Relaxed structures: Pmc21 ScAlN2(100) [wurtzite (11-20)] on P-3m1 SrMg2Bi2(10-11)

3 cells of ScAlN2(100) on 2 of SrMg2Bi2(10-11), with [001] along [1-210]; the film is strained by +1.0% and −2.8% in the plane and +1.0% along its normal. The learned potential PET-MAD placed the film on the substrate, for up to three pairs of terminations. DFT then relaxed up to 6 Å on each side of the interface, with the rest of the substrate held and the rest of the film rigid, and the same atoms of each slab alone.

The interface (36 Al, 24 Bi, 24 Mg, 72 N, 36 Sc and 12 Sr atoms), relaxed in r2SCAN+rVV10:
204
Lattice="4.7958 0 0 0 17.9195 0 0 0 53.76" pbc="T T F"
Mg 2.391 4.413 6.554
Mg 4.789 13.373 6.554
Bi 4.79 5.909 6.844
Bi 2.392 14.869 6.844
Sr 2.394 8.332 7.277
Sr 4.792 17.291 7.277
Bi 2.393 1.739 7.439
Bi 4.791 10.698 7.439
Mg 4.791 3.175 8.322
Mg 2.393 12.134 8.322
Mg 0.001 6.266 9.777
Mg 2.399 15.225 9.777
Bi 2.397 7.78 10.615
Bi 4.795 16.74 10.615
Sr 2.398 1.259 10.916
Sr 0 10.219 10.916
Bi 0 3.685 11.209
Bi 2.398 12.645 11.209
Mg 2.398 5.178 11.99
Mg 0 14.138 11.99
Mg 2.398 8.225 13.521
Mg 0 17.184 13.521
Bi 2.398 0.758 14.303
Bi 0 9.718 14.303
Sr 0 3.184 14.596
Sr 2.398 12.144 14.596
Bi 2.398 5.61 14.889
Bi 0 14.57 14.889
Mg 0 7.103 15.671
Mg 2.398 16.063 15.671
Mg 2.398 1.19 17.202
Mg 0 10.15 17.202
Bi 0 2.683 17.983
Bi 2.398 11.643 17.983
Sr 2.398 5.109 18.276
Sr 0 14.069 18.276
Bi 0 7.535 18.569
Bi 2.398 16.495 18.569
Mg 0 0.069 19.351
Mg 2.398 9.028 19.351
Mg 0 3.115 20.882
Mg 2.398 12.075 20.882
Bi 2.398 4.609 21.663
Bi 0 13.568 21.663
Sr 0.001 7.027 21.988
Sr 2.397 15.956 21.973
Bi 4.791 0.484 22.212
Bi 2.398 9.473 22.297
Mg 2.391 1.989 22.997
Mg 4.795 10.984 23.144
Mg 2.402 4.96 24.555
Mg 0.002 13.903 24.598
Bi 0.004 6.448 25.418
Bi 2.396 15.421 25.403
Sr 4.792 17.718 25.448
Sr 2.402 8.685 25.61
Bi 2.401 2.27 25.909
Bi 0.02 11.275 26.17
Mg 0.03 3.932 26.724
Mg 2.435 12.846 26.842
Sc 0.16 7.621 28.658
N 2.318 7.697 28.747
Sc 0.122 13.569 28.743
Sc 2.58 15.636 28.69
Sc 0.228 1.668 28.848
Sc 2.524 3.719 28.77
N 4.748 3.75 28.763
Sc 2.62 9.72 28.834
N 2.345 13.537 28.779
N 4.667 15.577 28.923
N 4.673 9.571 29.051
N 2.244 1.808 29.175
N 4.571 6.529 30.344
N 4.558 0.513 30.446
Al 0.283 4.743 30.412
N 2.175 4.876 30.386
Al 2.678 6.687 30.363
N 4.577 12.486 30.407
N 2.167 16.757 30.368
Al 2.677 0.645 30.549
Al 0.283 10.66 30.511
N 2.166 10.821 30.471
Al 2.682 12.604 30.459
Al 0.276 16.625 30.453
Sc 0.19 1.652 32.124
Sc 2.57 3.743 32.076
N 4.754 3.799 32.087
Sc 0.176 7.61 32.064
N 2.358 7.553 32.096
Sc 2.589 9.685 32.13
N 2.357 13.547 32.114
Sc 0.18 13.599 32.104
Sc 2.581 15.682 32.096
N 4.752 15.73 32.141
N 2.349 1.591 32.19
N 4.749 9.75 32.176
N 4.59 0.553 33.785
Al 2.703 0.651 33.786
Al 0.304 4.727 33.785
N 2.192 4.826 33.786
N 4.59 6.526 33.785
Al 2.703 6.625 33.786
Al 0.304 10.7 33.785
N 2.192 10.799 33.786
N 4.59 12.499 33.785
Al 2.703 12.598 33.786
Al 0.304 16.673 33.785
N 2.192 16.772 33.786
Sc 0.193 1.648 35.462
N 2.367 1.594 35.463
Sc 2.588 3.73 35.462
N 4.763 3.784 35.462
Sc 0.193 7.621 35.462
N 2.367 7.567 35.463
Sc 2.588 9.704 35.462
N 4.763 9.757 35.462
N 2.367 13.54 35.463
Sc 0.193 13.594 35.462
Sc 2.588 15.677 35.462
N 4.763 15.73 35.462
N 4.59 0.553 37.139
Al 2.703 0.651 37.14
Al 0.304 4.727 37.139
N 2.192 4.826 37.14
N 4.59 6.526 37.139
Al 2.703 6.625 37.14
Al 0.304 10.7 37.139
N 2.192 10.799 37.14
N 4.59 12.499 37.139
Al 2.703 12.598 37.14
Al 0.304 16.673 37.139
N 2.192 16.772 37.14
Sc 0.193 1.648 38.817
N 2.367 1.594 38.817
Sc 2.588 3.73 38.817
N 4.763 3.784 38.817
Sc 0.193 7.621 38.817
N 2.367 7.567 38.817
Sc 2.588 9.704 38.817
N 4.763 9.757 38.817
N 2.367 13.54 38.817
Sc 0.193 13.594 38.817
Sc 2.588 15.677 38.817
N 4.763 15.73 38.817
N 4.59 0.553 40.493
Al 2.703 0.651 40.495
Al 0.304 4.727 40.494
N 2.192 4.826 40.494
N 4.59 6.526 40.493
Al 2.703 6.625 40.495
Al 0.304 10.7 40.494
N 2.192 10.799 40.494
N 4.59 12.499 40.493
Al 2.703 12.598 40.495
Al 0.304 16.673 40.494
N 2.192 16.772 40.494
Sc 0.193 1.648 42.171
N 2.367 1.594 42.171
Sc 2.588 3.73 42.171
N 4.763 3.784 42.171
Sc 0.193 7.621 42.171
N 2.367 7.567 42.171
Sc 2.588 9.704 42.171
N 4.763 9.757 42.171
N 2.367 13.54 42.171
Sc 0.193 13.594 42.171
Sc 2.588 15.677 42.171
N 4.763 15.73 42.171
Al 2.701 0.644 43.812
Al 0.302 4.735 43.812
Al 2.701 6.617 43.812
Al 0.302 10.708 43.812
Al 2.701 12.59 43.812
Al 0.302 16.681 43.812
N 4.59 0.556 43.861
N 2.192 4.823 43.86
N 4.59 6.529 43.861
N 2.192 10.796 43.86
N 4.59 12.502 43.861
N 2.192 16.769 43.86
N 2.342 1.579 45.478
N 4.739 3.802 45.477
N 2.342 7.552 45.478
N 4.739 9.775 45.477
N 2.342 13.526 45.478
N 4.739 15.748 45.477
Sc 0.186 1.676 45.558
Sc 2.583 3.704 45.559
Sc 0.186 7.65 45.558
Sc 2.583 9.677 45.559
Sc 0.186 13.623 45.558
Sc 2.583 15.65 45.559
Al 2.775 0.449 46.897
Al 0.378 4.932 46.897
Al 2.775 6.423 46.897
Al 0.378 10.906 46.897
Al 2.775 12.396 46.897
Al 0.378 16.879 46.897
N 4.533 0.599 47.205
N 2.136 4.782 47.203
N 4.533 6.573 47.205
N 2.136 10.755 47.203
N 4.533 12.546 47.205
N 2.136 16.728 47.203

The strained slab of Pmc21 ScAlN2(100) [wurtzite (11-20)] alone (36 Al, 72 N and 36 Sc atoms), relaxed in r2SCAN+rVV10:
144
Lattice="4.7958 0 0 0 17.9195 0 0 0 32" pbc="T T F"
Sc 0.175 1.661 6.791
Sc 2.573 3.7 6.79
Sc 0.174 7.634 6.79
Sc 2.572 9.673 6.79
Sc 0.176 13.607 6.79
Sc 2.574 15.646 6.79
N 2.3 1.692 6.915
N 4.697 3.669 6.914
N 2.299 7.665 6.915
N 4.696 9.642 6.914
N 2.3 13.638 6.915
N 4.697 15.615 6.914
N 4.576 0.537 8.431
N 2.178 4.823 8.431
N 4.575 6.51 8.431
N 2.177 10.796 8.431
N 4.577 12.483 8.431
N 2.179 16.769 8.431
Al 2.679 0.665 8.473
Al 0.281 4.695 8.472
Al 2.678 6.639 8.473
Al 0.28 10.668 8.472
Al 2.679 12.611 8.473
Al 0.281 16.641 8.472
Sc 0.184 1.639 10.13
Sc 2.582 3.72 10.13
Sc 0.184 7.612 10.13
Sc 2.582 9.693 10.13
Sc 0.184 13.585 10.13
Sc 2.582 15.666 10.13
N 2.356 1.578 10.16
N 4.754 3.78 10.159
N 2.356 7.551 10.16
N 4.753 9.754 10.159
N 2.356 13.525 10.159
N 4.754 15.727 10.159
N 4.591 0.543 11.813
Al 2.703 0.641 11.814
Al 0.305 4.716 11.813
N 2.192 4.815 11.814
N 4.591 6.516 11.813
Al 2.703 6.614 11.814
Al 0.305 10.69 11.813
N 2.192 10.788 11.814
N 4.591 12.489 11.813
Al 2.703 12.587 11.814
Al 0.305 16.663 11.813
N 2.192 16.761 11.814
Sc 0.193 1.637 13.491
N 2.367 1.583 13.491
Sc 2.588 3.72 13.491
N 4.763 3.774 13.491
Sc 0.193 7.611 13.491
N 2.367 7.556 13.491
Sc 2.588 9.693 13.491
N 4.763 9.747 13.491
N 2.367 13.53 13.491
Sc 0.193 13.584 13.491
Sc 2.588 15.666 13.491
N 4.763 15.72 13.491
N 4.591 0.543 15.167
Al 2.703 0.641 15.168
Al 0.305 4.716 15.168
N 2.192 4.815 15.168
N 4.591 6.516 15.167
Al 2.703 6.614 15.168
Al 0.305 10.69 15.168
N 2.192 10.788 15.168
N 4.591 12.489 15.167
Al 2.703 12.587 15.168
Al 0.305 16.663 15.168
N 2.192 16.761 15.168
Sc 0.193 1.637 16.845
N 2.367 1.583 16.845
Sc 2.588 3.72 16.845
N 4.763 3.774 16.845
Sc 0.193 7.611 16.845
N 2.367 7.556 16.845
Sc 2.588 9.693 16.845
N 4.763 9.747 16.845
N 2.367 13.53 16.845
Sc 0.193 13.584 16.845
Sc 2.588 15.666 16.845
N 4.763 15.72 16.845
N 4.591 0.543 18.522
Al 2.703 0.641 18.523
Al 0.305 4.716 18.522
N 2.192 4.815 18.523
N 4.591 6.516 18.522
Al 2.703 6.614 18.523
Al 0.305 10.69 18.522
N 2.192 10.788 18.523
N 4.591 12.489 18.522
Al 2.703 12.587 18.523
Al 0.305 16.663 18.522
N 2.192 16.761 18.523
Sc 0.193 1.637 20.199
N 2.367 1.583 20.2
Sc 2.588 3.72 20.199
N 4.763 3.774 20.199
Sc 0.193 7.611 20.199
N 2.367 7.556 20.2
Sc 2.588 9.693 20.199
N 4.763 9.747 20.199
N 2.367 13.53 20.2
Sc 0.193 13.584 20.199
Sc 2.588 15.666 20.199
N 4.763 15.72 20.199
Al 2.701 0.633 21.841
Al 0.302 4.724 21.84
Al 2.701 6.607 21.841
Al 0.302 10.698 21.84
Al 2.701 12.58 21.841
Al 0.302 16.671 21.84
N 4.59 0.545 21.889
N 2.192 4.812 21.889
N 4.59 6.518 21.889
N 2.192 10.786 21.889
N 4.59 12.492 21.889
N 2.192 16.759 21.889
N 2.342 1.569 23.506
N 4.739 3.791 23.506
N 2.342 7.542 23.506
N 4.739 9.764 23.506
N 2.342 13.515 23.506
N 4.739 15.738 23.506
Sc 0.186 1.666 23.587
Sc 2.583 3.693 23.587
Sc 0.186 7.639 23.587
Sc 2.583 9.666 23.587
Sc 0.186 13.612 23.587
Sc 2.583 15.64 23.587
Al 2.776 0.439 24.925
Al 0.378 4.922 24.925
Al 2.776 6.412 24.925
Al 0.378 10.895 24.925
Al 2.776 12.385 24.925
Al 0.378 16.868 24.925
N 4.534 0.589 25.233
N 2.136 4.771 25.232
N 4.534 6.562 25.233
N 2.136 10.745 25.232
N 4.534 12.535 25.233
N 2.136 16.718 25.232

The interface (36 Al, 24 Bi, 24 Mg, 72 N, 36 Sc and 12 Sr atoms), relaxed in r2SCAN+rVV10:
204
Lattice="4.7958 0 0 0 17.9195 0 0 0 53.76" pbc="T T F"
Mg 2.391 4.413 6.717
Mg 4.789 13.373 6.717
Bi 4.79 5.909 7.007
Bi 2.392 14.869 7.007
Sr 2.394 8.332 7.44
Sr 4.792 17.291 7.44
Bi 2.393 1.739 7.602
Bi 4.791 10.698 7.602
Mg 4.791 3.175 8.485
Mg 2.393 12.134 8.485
Mg 0.001 6.266 9.94
Mg 2.399 15.225 9.94
Bi 2.397 7.78 10.778
Bi 4.795 16.74 10.778
Sr 2.398 1.259 11.079
Sr 0 10.219 11.079
Bi 0 3.685 11.372
Bi 2.398 12.645 11.372
Mg 2.398 5.178 12.153
Mg 0 14.138 12.153
Mg 2.398 8.225 13.684
Mg 0 17.184 13.684
Bi 2.398 0.758 14.466
Bi 0 9.718 14.466
Sr 0 3.184 14.759
Sr 2.398 12.144 14.759
Bi 2.398 5.61 15.052
Bi 0 14.57 15.052
Mg 0 7.103 15.833
Mg 2.398 16.063 15.833
Mg 2.398 1.19 17.364
Mg 0 10.15 17.364
Bi 0 2.683 18.146
Bi 2.398 11.643 18.146
Sr 2.398 5.109 18.439
Sr 0 14.069 18.439
Bi 0 7.535 18.732
Bi 2.398 16.495 18.732
Mg 0 0.069 19.514
Mg 2.398 9.028 19.514
Mg 0 3.115 21.044
Mg 2.398 12.075 21.044
Bi 2.398 4.609 21.826
Bi 0 13.568 21.826
Sr 0.003 7.023 22.19
Sr 2.399 15.938 22.166
Bi 4.793 0.449 22.378
Bi 2.4 9.432 22.479
Mg 2.395 1.963 22.991
Mg 0.002 10.95 23.23
Mg 2.412 4.931 24.719
Mg 0.02 13.93 24.775
Bi 0.013 6.252 25.748
Bi 2.404 15.408 25.653
Sr 0.021 17.717 25.702
Bi 2.386 2.262 25.807
Sr 2.485 8.59 25.992
Bi 0.036 11.201 26.16
Mg 2.445 12.628 26.614
Mg 0.009 3.521 26.695
N 2.106 7.172 28.525
N 4.536 2.776 28.593
Al 0.273 7.122 28.591
N 4.47 8.855 28.62
N 2.149 13.034 28.565
N 4.548 14.744 28.582
N 2.107 0.959 28.726
Al 2.696 2.676 28.733
Al 0.312 13.029 28.717
Al 2.725 14.781 28.661
Al 0.374 1.159 29.09
Al 2.763 8.713 29.115
Sc 2.519 5.974 30.138
N 2.314 3.82 30.233
Sc 0.138 3.956 30.233
N 4.714 6.061 30.208
Sc 2.582 11.982 30.247
Sc 0.171 15.792 30.222
Sc 0.182 9.923 30.269
N 4.737 12.032 30.303
N 2.33 15.727 30.283
Sc 2.575 17.821 30.347
N 4.7 0.021 30.435
N 2.313 9.87 30.441
N 4.564 2.823 31.913
Al 2.669 2.907 31.947
Al 0.274 6.97 31.921
N 2.174 7.045 31.893
Al 0.281 1.02 32.03
N 2.16 1.123 31.977
N 4.566 8.761 31.952
Al 2.683 8.851 32.028
Al 0.286 12.954 31.97
N 2.172 13.044 31.952
N 4.571 14.739 31.957
Al 2.687 14.83 31.961
Sc 2.562 0.004 33.626
N 4.737 0.058 33.626
N 2.341 3.84 33.627
Sc 0.167 3.894 33.626
Sc 2.562 5.977 33.626
N 4.737 6.031 33.626
N 2.341 9.813 33.627
Sc 0.167 9.868 33.626
Sc 2.562 11.95 33.626
N 4.737 12.004 33.626
Sc 0.167 15.841 33.626
N 2.341 15.787 33.627
Al 0.278 1 35.303
N 2.166 1.099 35.304
N 4.564 2.8 35.303
Al 2.677 2.898 35.304
Al 0.278 6.974 35.303
N 2.166 7.072 35.304
N 4.564 8.773 35.303
Al 2.677 8.871 35.304
Al 0.278 12.947 35.303
N 2.166 13.045 35.304
N 4.564 14.746 35.303
Al 2.677 14.844 35.304
Sc 2.562 0.004 36.981
N 4.737 0.058 36.981
N 2.341 3.84 36.981
Sc 0.167 3.894 36.98
Sc 2.562 5.977 36.981
N 4.737 6.031 36.981
N 2.341 9.813 36.981
Sc 0.167 9.868 36.98
Sc 2.562 11.95 36.981
N 4.737 12.004 36.981
Sc 0.167 15.841 36.98
N 2.341 15.787 36.981
Al 0.278 1 38.657
N 2.166 1.099 38.658
N 4.564 2.8 38.657
Al 2.677 2.898 38.658
Al 0.278 6.974 38.657
N 2.166 7.072 38.658
N 4.564 8.773 38.657
Al 2.677 8.871 38.658
Al 0.278 12.947 38.657
N 2.166 13.045 38.658
N 4.564 14.746 38.657
Al 2.677 14.844 38.658
Sc 2.562 0.004 40.335
N 4.737 0.058 40.335
N 2.341 3.84 40.335
Sc 0.167 3.894 40.335
Sc 2.562 5.977 40.335
N 4.737 6.031 40.335
N 2.341 9.813 40.335
Sc 0.167 9.868 40.335
Sc 2.562 11.95 40.335
N 4.737 12.004 40.335
Sc 0.167 15.841 40.335
N 2.341 15.787 40.335
Al 0.278 1 42.012
N 2.166 1.099 42.013
N 4.564 2.8 42.012
Al 2.677 2.898 42.013
Al 0.278 6.974 42.012
N 2.166 7.072 42.013
N 4.564 8.773 42.012
Al 2.677 8.871 42.013
Al 0.278 12.947 42.012
N 2.166 13.045 42.013
N 4.564 14.746 42.012
Al 2.677 14.844 42.013
Sc 2.553 0.005 43.691
N 4.734 0.064 43.666
N 2.337 3.838 43.664
Sc 0.156 3.894 43.688
Sc 2.553 5.979 43.691
N 4.734 6.037 43.666
N 2.337 9.811 43.664
Sc 0.156 9.868 43.688
Sc 2.553 11.952 43.691
N 4.734 12.01 43.666
Sc 0.156 15.841 43.688
N 2.337 15.784 43.664
Al 0.245 0.973 45.367
N 2.155 1.103 45.402
N 4.555 2.8 45.401
Al 2.645 2.929 45.367
Al 0.245 6.946 45.367
N 2.155 7.076 45.402
N 4.555 8.773 45.401
Al 2.645 8.902 45.367
Al 0.245 12.92 45.367
N 2.155 13.049 45.402
N 4.555 14.746 45.401
Al 2.645 14.876 45.367
N 2.286 3.941 46.932
N 4.685 5.938 46.935
N 2.286 9.914 46.932
N 4.685 11.911 46.935
N 2.286 15.887 46.932
N 4.685 17.884 46.935
Sc 0.126 3.923 47.056
Sc 2.522 5.955 47.058
Sc 0.126 9.896 47.056
Sc 2.522 11.928 47.058
Sc 0.126 15.869 47.056
Sc 2.522 17.901 47.058

The strained slab of Pmc21 ScAlN2(100) [wurtzite (11-20)] alone (36 Al, 72 N and 36 Sc atoms), relaxed in r2SCAN+rVV10:
144
Lattice="4.7958 0 0 0 17.9195 0 0 0 32" pbc="T T F"
N 2.112 1.047 6.772
N 4.51 2.834 6.771
N 2.112 7.02 6.772
N 4.51 8.807 6.771
N 2.112 12.993 6.772
N 4.51 14.78 6.771
Al 0.349 1.185 7.053
Al 2.747 2.695 7.053
Al 0.349 7.158 7.053
Al 2.747 8.668 7.053
Al 0.349 13.131 7.053
Al 2.747 14.642 7.053
Sc 0.162 3.916 8.413
Sc 2.559 5.937 8.413
Sc 0.162 9.889 8.413
Sc 2.559 11.91 8.413
Sc 0.162 15.862 8.413
Sc 2.559 17.883 8.413
N 4.715 0.065 8.494
N 2.317 3.814 8.495
N 4.714 6.038 8.494
N 2.317 9.788 8.495
N 4.715 12.012 8.494
N 2.317 15.761 8.495
N 2.17 1.085 10.118
N 4.569 2.794 10.117
N 2.17 7.058 10.118
N 4.569 8.768 10.117
N 2.17 13.031 10.118
N 4.569 14.741 10.117
Al 0.282 1.001 10.154
Al 2.68 2.878 10.154
Al 0.282 6.974 10.154
Al 2.68 8.851 10.154
Al 0.282 12.947 10.154
Al 2.68 14.825 10.154
N 4.739 0.048 11.801
N 2.342 3.831 11.801
Sc 0.168 3.885 11.801
Sc 2.563 5.967 11.801
N 4.739 6.021 11.801
N 2.342 9.804 11.801
Sc 0.168 9.858 11.801
Sc 2.563 11.94 11.801
N 4.739 11.994 11.801
Sc 0.168 15.831 11.801
N 2.342 15.777 11.801
Sc 2.563 17.913 11.801
Al 0.28 0.991 13.478
N 2.167 1.089 13.478
N 4.566 2.79 13.477
Al 2.679 2.888 13.479
Al 0.28 6.964 13.478
N 2.167 7.062 13.478
N 4.566 8.763 13.477
Al 2.679 8.861 13.479
Al 0.28 12.937 13.478
N 2.167 13.035 13.478
N 4.566 14.736 13.477
Al 2.679 14.834 13.479
N 4.739 0.048 15.155
N 2.342 3.831 15.155
Sc 0.168 3.885 15.155
Sc 2.563 5.967 15.155
N 4.739 6.021 15.155
N 2.342 9.804 15.155
Sc 0.168 9.858 15.155
Sc 2.563 11.94 15.155
N 4.739 11.994 15.155
Sc 0.168 15.831 15.155
N 2.342 15.777 15.155
Sc 2.563 17.913 15.155
Al 0.28 0.991 16.832
N 2.167 1.089 16.833
N 4.566 2.79 16.832
Al 2.679 2.888 16.833
Al 0.28 6.964 16.832
N 2.167 7.062 16.833
N 4.566 8.763 16.832
Al 2.679 8.861 16.833
Al 0.28 12.937 16.832
N 2.167 13.035 16.833
N 4.566 14.736 16.832
Al 2.679 14.834 16.833
N 4.739 0.048 18.509
N 2.342 3.831 18.51
Sc 0.168 3.885 18.509
Sc 2.563 5.967 18.509
N 4.739 6.021 18.509
N 2.342 9.804 18.51
Sc 0.168 9.858 18.509
Sc 2.563 11.94 18.509
N 4.739 11.994 18.509
Sc 0.168 15.831 18.509
N 2.342 15.777 18.51
Sc 2.563 17.913 18.509
Al 0.28 0.991 20.186
N 2.167 1.089 20.187
N 4.566 2.79 20.186
Al 2.679 2.888 20.187
Al 0.28 6.964 20.186
N 2.167 7.062 20.187
N 4.566 8.763 20.186
Al 2.679 8.861 20.187
Al 0.28 12.937 20.186
N 2.167 13.035 20.187
N 4.566 14.736 20.186
Al 2.679 14.834 20.187
N 4.735 0.054 21.84
N 2.339 3.828 21.839
N 4.735 6.027 21.84
N 2.339 9.801 21.839
N 4.735 12 21.84
N 2.339 15.774 21.839
Sc 0.157 3.885 21.863
Sc 2.554 5.969 21.865
Sc 0.157 9.858 21.863
Sc 2.554 11.942 21.865
Sc 0.157 15.831 21.863
Sc 2.554 17.915 21.865
Al 0.247 0.964 23.542
Al 2.647 2.919 23.541
Al 0.247 6.937 23.542
Al 2.647 8.893 23.541
Al 0.247 12.91 23.542
Al 2.647 14.866 23.541
N 2.157 1.093 23.577
N 4.557 2.791 23.576
N 2.157 7.066 23.577
N 4.557 8.764 23.576
N 2.157 13.039 23.577
N 4.557 14.737 23.576
N 2.288 3.931 25.106
N 4.686 5.928 25.109
N 2.288 9.904 25.106
N 4.686 11.902 25.109
N 2.288 15.877 25.106
N 4.686 17.875 25.109
Sc 0.128 3.913 25.231
Sc 2.523 5.946 25.232
Sc 0.128 9.886 25.231
Sc 2.523 11.919 25.232
Sc 0.128 15.86 25.231
Sc 2.523 17.892 25.232
